Relaxed crystal structures

Cu3NiO5 (P63/mmc), relaxed in r2SCAN+U:
{"group": "P6_3/mmc", "cell": {"a": 3.241, "c": 20.67}, "sites": [["Cu", "2b", 0, 0, 0.25], ["Cu", "4f", "1/3", "2/3", 0.1335], ["Ni", "2a", 0, 0, 0], ["O", "2c", "1/3", "2/3", 0.25], ["O", "4e", 0, 0, 0.1573], ["O", "4f", "1/3", "2/3", 0.0445]]}

Cu3NiO5 (C2/m), relaxed in r2SCAN+U:
{"group": "C2/m", "cell": {"a": 15.278, "b": 2.808, "c": 9.589, "beta": 112.22}, "sites": [["Cu", "2a", 0, 0, 0], ["Cu", "2c", 0, 0, 0.5], ["Cu", "4i", 0.3773, 0, 0.2119], ["Cu", "4i", 0.4107, 0, 0.6993], ["Ni", "4i", 0.2058, 0, 0.5938], ["O", "4i", 0.0315, 0, 0.7412], ["O", "4i", 0.1946, 0, 0.377], ["O", "4i", 0.2029, 0, 0.7978], ["O", "4i", 0.405, 0, 0.4908], ["O", "4i", 0.4236, 0, 0.9017]]}

Cu3NiO5 (P-1), relaxed in r2SCAN+U:
{"group": "P-1", "cell": {"a": 4.86, "b": 5.502, "c": 9.038, "alpha": 64.85, "beta": 118.41, "gamma": 105.42}, "sites": [["Cu", "1a", 0, 0, 0], ["Cu", "2i", 0.5821, 0.8201, 0.2118], ["Cu", "2i", 0.3598, 0.2312, 0.2789], ["Ni", "2i", 0.1902, 0.605, 0.3998], ["Cu", "1b", 0, 0, 0.5], ["O", "2i", 0.3982, 0.1448, 0.1058], ["O", "2i", 0.1773, 0.6792, 0.1571], ["O", "2i", -0.0025, 0.9593, 0.3046], ["O", "2i", 0.73, 0.4795, 0.3342], ["O", "2i", 0.658, 0.7561, 0.516]]}

Cu3NiO5 (P-1), relaxed in r2SCAN+U:
{"group": "P-1", "cell": {"a": 6.289, "b": 3.131, "c": 9.648, "alpha": 99.48, "beta": 81.6, "gamma": 89.2}, "sites": [["Cu", "1a", 0, 0, 0], ["Cu", "1d", 0.5, 0, 0], ["Ni", "2i", 0.2026, 0.5393, 0.1978], ["Cu", "2i", 0.8916, 0.2106, 0.3927], ["Cu", "2i", 0.41, 0.1528, 0.3932], ["O", "2i", 0.2483, 0.3256, 0.9964], ["O", "2i", 0.9999, 1.0194, 0.1964], ["O", "2i", 0.4074, 1.053, 0.197], ["O", "2i", 0.1614, 0.5233, 0.4049], ["O", "2i", 0.6551, 0.8339, 0.4081]]}

Cu3NiO5 (P1), relaxed in r2SCAN+U:
{"group": "P1", "cell": {"a": 3.128, "b": 44.678, "c": 5.144, "alpha": 88.24, "beta": 105.06, "gamma": 89.76}, "sites": [["Ni", "1a", 0, 0, 0], ["Ni", "1a", 0.2654, 0.0275, 0.5347], ["Ni", "1a", 0.7337, 0.9725, 0.4659], ["Ni", "1a", 0.5361, 0.0555, 0.0726], ["Ni", "1a", 0.4641, 0.9445, 0.9273], ["Ni", "1a", 0.8038, 0.0823, 0.6099], ["Ni", "1a", 0.1926, 0.9179, 0.3927], ["Ni", "1a", 0.9264, 0.8881, 0.8531], ["Cu", "1a", 0.0663, 0.1115, 0.1577], ["Cu", "1a", 0.3721, 0.138, 0.6824], ["Cu", "1a", 0.6138, 0.862, 0.3288], ["Cu", "1a", 0.0428, 0.2078, 0.5933], ["Cu", "1a", 0.3395, 0.1804, 0.1527], ["Cu", "1a", 0.7345, 0.2357, 0.0349], ["Cu", "1a", 0.0239, 0.3052, 0.0649], ["Cu", "1a", 0.3173, 0.333, 0.6069], ["Cu", "1a", 0.7296, 0.2773, 0.5227], ["Cu", "1a", 0.005, 0.4025, 0.5357], ["Cu", "1a", 0.3089, 0.3747, 0.0943], ["Cu", "1a", 0.7013, 0.4303, 0.9771], ["Cu", "1a", -0.0129, 0.4998, 0.007], ["Cu", "1a", 0.2806, 0.5277, 0.5491], ["Cu", "1a", 0.6937, 0.472, 0.4648], ["Cu", "1a", 0.9692, 0.5972, 0.4783], ["Cu", "1a", 0.273, 0.5694, 0.0368], ["Cu", "1a", 0.6653, 0.625, 0.9195], ["Cu", "1a", 0.9487, 0.6946, 0.9487], ["Cu", "1a", 0.2439, 0.7223, 0.4907], ["Cu", "1a", 0.6558, 0.6667, 0.4067], ["Cu", "1a", 0.9283, 0.792, 0.4203], ["Cu", "1a", 0.2386, 0.7639, 0.9785], ["Cu", "1a", 0.6319, 0.8193, 0.8626], ["O", "1a", 0.6317, 0.0141, 0.2691], ["O", "1a", 0.3718, 0.9867, 0.7343], ["O", "1a", 0.9106, 0.0417, 0.8051], ["O", "1a", 0.0955, 0.9589, 0.1962], ["O", "1a", 0.1477, 0.0689, 0.3334], ["O", "1a", 0.8505, 0.932, 0.6691], ["O", "1a", 0.4873, 0.0974, 0.8802], ["O", "1a", 0.5422, 0.9025, 0.1272], ["O", "1a", 0.6227, 0.1206, 0.4158], ["O", "1a", 0.0858, 0.1483, 0.9525], ["O", "1a", 0.3566, 0.8796, 0.5852], ["O", "1a", 0.9004, 0.8505, 0.068], ["O", "1a", 0.5301, 0.1993, 0.8743], ["O", "1a", 0.549, 0.2164, 0.3148], ["O", "1a", 0.126, 0.1711, 0.4474], ["O", "1a", 0.9728, 0.2447, 0.7448], ["O", "1a", 0.5148, 0.3138, 0.3394], ["O", "1a", 0.5332, 0.2965, 0.7904], ["O", "1a", 0.0758, 0.3421, 0.8916], ["O", "1a", 0.9703, 0.2682, 0.2379], ["O", "1a", 0.4987, 0.3939, 0.8153], ["O", "1a", 0.5112, 0.4111, 0.2562], ["O", "1a", 0.0712, 0.3655, 0.3843], ["O", "1a", 0.9393, 0.4394, 0.687], ["O", "1a", 0.4776, 0.5085, 0.2814], ["O", "1a", 0.4966, 0.4912, 0.7325], ["O", "1a", 0.0394, 0.5368, 0.8337], ["O", "1a", 0.9349, 0.4629, 0.1801], ["O", "1a", 0.4632, 0.5885, 0.7578], ["O", "1a", 0.4753, 0.6058, 0.1986], ["O", "1a", 0.0349, 0.5602, 0.3267], ["O", "1a", 0.9026, 0.6341, 0.6295], ["O", "1a", 0.4391, 0.7032, 0.2233], ["O", "1a", 0.4577, 0.686, 0.6743], ["O", "1a", 0.0017, 0.7315, 0.7751], ["O", "1a", 0.8976, 0.6576, 0.1217], ["O", "1a", 0.421, 0.7833, 0.6991], ["O", "1a", 0.4389, 0.8001, 0.1397], ["O", "1a", 0.0015, 0.7549, 0.2684], ["O", "1a", 0.8416, 0.8287, 0.5663]]}

Cu3NiO5 (P-1), relaxed in r2SCAN+U:
{"group": "P-1", "cell": {"a": 5.097, "b": 4.988, "c": 9.009, "alpha": 64.38, "beta": 118.14, "gamma": 99.98}, "sites": [["Cu", "1a", 0, 0, 0], ["Cu", "2i", 0.789, 0.3902, 0.0988], ["Cu", "2i", 0.4097, 0.2166, 0.3001], ["Ni", "2i", 0.1811, 0.6054, 0.3937], ["Cu", "1b", 0, 0, 0.5], ["O", "2i", 0.4167, 0.246, 0.0691], ["O", "2i", 0.145, 0.5879, 0.1641], ["O", "2i", 0.0148, 0.0368, 0.2117], ["O", "2i", 0.8054, 0.3724, 0.3885], ["O", "2i", 0.6069, 0.8048, 0.4745]]}

Cu3NiO5 (P-1), relaxed in r2SCAN+U:
{"group": "P-1", "cell": {"a": 5.115, "b": 5.019, "c": 8.075, "alpha": 66.35, "beta": 113.05, "gamma": 97.29}, "sites": [["Ni", "2i", 0.8136, 0.394, 0.1049], ["Cu", "2i", 0.6163, 0.8203, 0.1983], ["Cu", "2i", 0.3939, 0.1881, 0.3009], ["Cu", "2i", 0.1892, 0.6083, 0.3935], ["O", "2i", 0.4436, 0.2027, 0.0647], ["O", "2i", 0.1983, 0.5627, 0.1606], ["O", "2i", 1.0204, 1.0028, 0.2557], ["O", "2i", 0.7994, 0.4471, 0.3401], ["O", "2i", 0.5647, 0.7883, 0.4481]]}

Cu3NiO5 (P-1), relaxed in r2SCAN+U:
{"group": "P-1", "cell": {"a": 5.267, "b": 5.004, "c": 8.94, "alpha": 65.01, "beta": 114.79, "gamma": 91.75}, "sites": [["Cu", "1a", 0, 0, 0], ["Cu", "2i", 0.7859, 0.3993, 0.1004], ["Ni", "2i", 0.4078, 0.2024, 0.2997], ["Cu", "2i", 0.1622, 0.6073, 0.3824], ["Cu", "1b", 0, 0, 0.5], ["O", "2i", 0.4592, 0.2453, 0.0764], ["O", "2i", 0.1008, 0.5888, 0.1569], ["O", "2i", 0.0418, 0.0366, 0.209], ["O", "2i", 0.7685, 0.3532, 0.4051], ["O", "2i", 0.6893, 0.8142, 0.4942]]}

Cu3NiO5 (P-1), relaxed in r2SCAN+U:
{"group": "P-1", "cell": {"a": 5.436, "b": 5.28, "c": 7.464, "alpha": 107.41, "beta": 74.49, "gamma": 108.26}, "sites": [["Cu", "1a", 0, 0, 0], ["Cu", "2i", 0.2877, 0.4933, 0.4102], ["Ni", "2i", 0.599, 0.0015, 0.8014], ["Cu", "2i", 0.1918, 0.0263, 0.6115], ["Cu", "1e", 0.5, 0.5, 0], ["O", "2i", 0.0964, 0.1795, 0.248], ["O", "2i", 0.556, 0.7498, 0.537], ["O", "2i", 0.6437, 0.2601, 0.0462], ["O", "2i", 0.1532, 0.7614, 0.3842], ["O", "2i", 0.3021, 0.1897, 0.8501]]}

Cu3NiO5 (P-1), relaxed in r2SCAN+U:
{"group": "P-1", "cell": {"a": 5.262, "b": 5.1, "c": 7.94, "alpha": 69.63, "beta": 109.19, "gamma": 87.66}, "sites": [["Cu", "1a", 0, 0, 0], ["Cu", "2i", 0.611, 0.7365, 0.1984], ["Cu", "2i", 0.4164, 0.1719, 0.3017], ["Ni", "2i", 0.1992, 0.5833, 0.3981], ["Cu", "1b", 0, 0, 0.5], ["O", "2i", 0.356, 0.0846, 0.0905], ["O", "2i", 0.3078, 0.5583, 0.1779], ["O", "2i", 0.9191, 0.9287, 0.2463], ["O", "2i", 0.8671, 0.3988, 0.3665], ["O", "2i", 0.5248, 0.786, 0.4651]]}

Cu3NiO5 (P-1), relaxed in r2SCAN+U:
{"group": "P-1", "cell": {"a": 10.481, "b": 5.02, "c": 8.882, "alpha": 65.82, "beta": 114.11, "gamma": 90.9}, "sites": [["Cu", "2i", 0.0337, 0.81, 0.1888], ["Cu", "2i", 0.0597, 0.7795, 0.7183], ["Ni", "2i", 0.1575, 0.3973, 0.1078], ["Ni", "2i", 0.2397, 0.9994, 0.5048], ["Cu", "2i", 0.3521, 0.5903, 0.4197], ["Cu", "2i", 0.348, 0.5888, 0.9103], ["Cu", "2i", 0.4562, 0.1965, 0.8109], ["Cu", "2i", 0.4542, 0.1894, 0.317], ["O", "2i", 0.058, 0.8619, 0.3942], ["O", "2i", 0.0134, 0.7871, 0.9742], ["O", "2i", 0.1864, 0.4309, 0.8868], ["O", "2i", 0.099, 0.3981, 0.307], ["O", "2i", 0.2213, 0.935, 0.7356], ["O", "2i", 0.2953, 0.0124, 0.2969], ["O", "2i", 0.3356, 0.5428, 0.2142], ["O", "2i", 0.3883, 0.6181, 0.6443], ["O", "2i", 0.4883, 0.2337, 0.0318], ["O", "2i", 0.42, 0.1623, 0.5938]]}

Cu3NiO5 (P-1), relaxed in r2SCAN+U:
{"group": "P-1", "cell": {"a": 3.153, "b": 11.346, "c": 5.089, "alpha": 90.65, "beta": 97.75, "gamma": 80.09}, "sites": [["Cu", "1a", 0, 0, 0], ["Ni", "2i", 0.2298, 0.1129, 0.5554], ["Cu", "2i", 0.5017, 0.2245, 0.0945], ["Cu", "2i", 0.371, 0.3918, 0.5629], ["Cu", "1c", 0, 0.5, 0], ["O", "2i", 0.7446, 0.0666, 0.2886], ["O", "2i", 0.7587, 0.1365, 0.8102], ["O", "2i", 0.1805, 0.2687, 0.3771], ["O", "2i", 0.1875, 0.3494, 0.8673], ["O", "2i", 0.4739, 0.4714, 0.2677]]}

Cu3NiO5 (P-1), relaxed in HSE06:
{"group": "P-1", "cell": {"a": 3.202, "b": 11.29, "c": 5.098, "alpha": 91.32, "beta": 98.86, "gamma": 80.1}, "sites": [["Cu", "1a", 0, 0, 0], ["Ni", "2i", 0.2274, 0.1129, 0.5607], ["Cu", "2i", 0.5083, 0.2246, 0.0964], ["Cu", "2i", 0.372, 0.3929, 0.5639], ["Cu", "1c", 0, 0.5, 0], ["O", "2i", 0.7507, 0.0655, 0.2846], ["O", "2i", 0.7665, 0.1359, 0.8128], ["O", "2i", 0.1922, 0.2688, 0.3826], ["O", "2i", 0.1889, 0.3529, 0.8621], ["O", "2i", 0.4615, 0.4709, 0.2689]]}

Cu3NiO5 (P-1), relaxed in HSE06:
{"group": "P-1", "cell": {"a": 5.109, "b": 5.089, "c": 8.845, "alpha": 65.72, "beta": 114.32, "gamma": 93.64}, "sites": [["Cu", "1a", 0, 0, 0], ["Cu", "2i", 0.7945, 0.4032, 0.1009], ["Ni", "2i", 0.4004, 0.2093, 0.3021], ["Cu", "2i", 0.1739, 0.6204, 0.3791], ["Cu", "1b", 0, 0, 0.5], ["O", "2i", 0.4494, 0.2524, 0.0942], ["O", "2i", 0.1229, 0.5938, 0.1583], ["O", "2i", 0.0565, 0.0477, 0.2218], ["O", "2i", 0.7635, 0.3374, 0.4009], ["O", "2i", 0.6786, 0.8066, 0.5012]]}

Cu3NiO5 (C2/c), relaxed in r2SCAN+U:
{"group": "C2/c", "cell": {"a": 5.745, "b": 12.134, "c": 10.572, "beta": 91.37}, "sites": [["Cu", "4c", 0.25, 0.25, 0], ["Cu", "4d", 0.25, 0.25, 0.5], ["Cu", "8f", 0.247, 0.1216, 0.2787], ["Cu", "8f", 0.2486, 0.4711, 0.9683], ["Ni", "4e", 0, 0.373, 0.25], ["Ni", "4e", 0, 0.8705, 0.25], ["O", "8f", 0.1513, 0.3478, 0.8811], ["O", "8f", 0.1707, 0.1003, 0.4487], ["O", "8f", 0.2445, 0.2699, 0.3257], ["O", "8f", 0.242, 0.0206, 0.6973], ["O", "8f", 0.2423, 0.3725, 0.1053]]}

Cu3NiO5 (C2/c), relaxed in HSE06:
{"group": "C2/c", "cell": {"a": 5.848, "b": 12.139, "c": 10.51, "beta": 91.31}, "sites": [["Cu", "4c", 0.25, 0.25, 0], ["Cu", "4d", 0.25, 0.25, 0.5], ["Cu", "8f", 0.2495, 0.1186, 0.2786], ["Cu", "8f", 0.2503, 0.4692, 0.9683], ["Ni", "4e", 0, 0.3718, 0.25], ["Ni", "4e", 0, 0.8691, 0.25], ["O", "8f", 0.1526, 0.3518, 0.8781], ["O", "8f", 0.1703, 0.0956, 0.4454], ["O", "8f", 0.2463, 0.2654, 0.3213], ["O", "8f", 0.2403, 0.0214, 0.6957], ["O", "8f", 0.2386, 0.376, 0.1048]]}
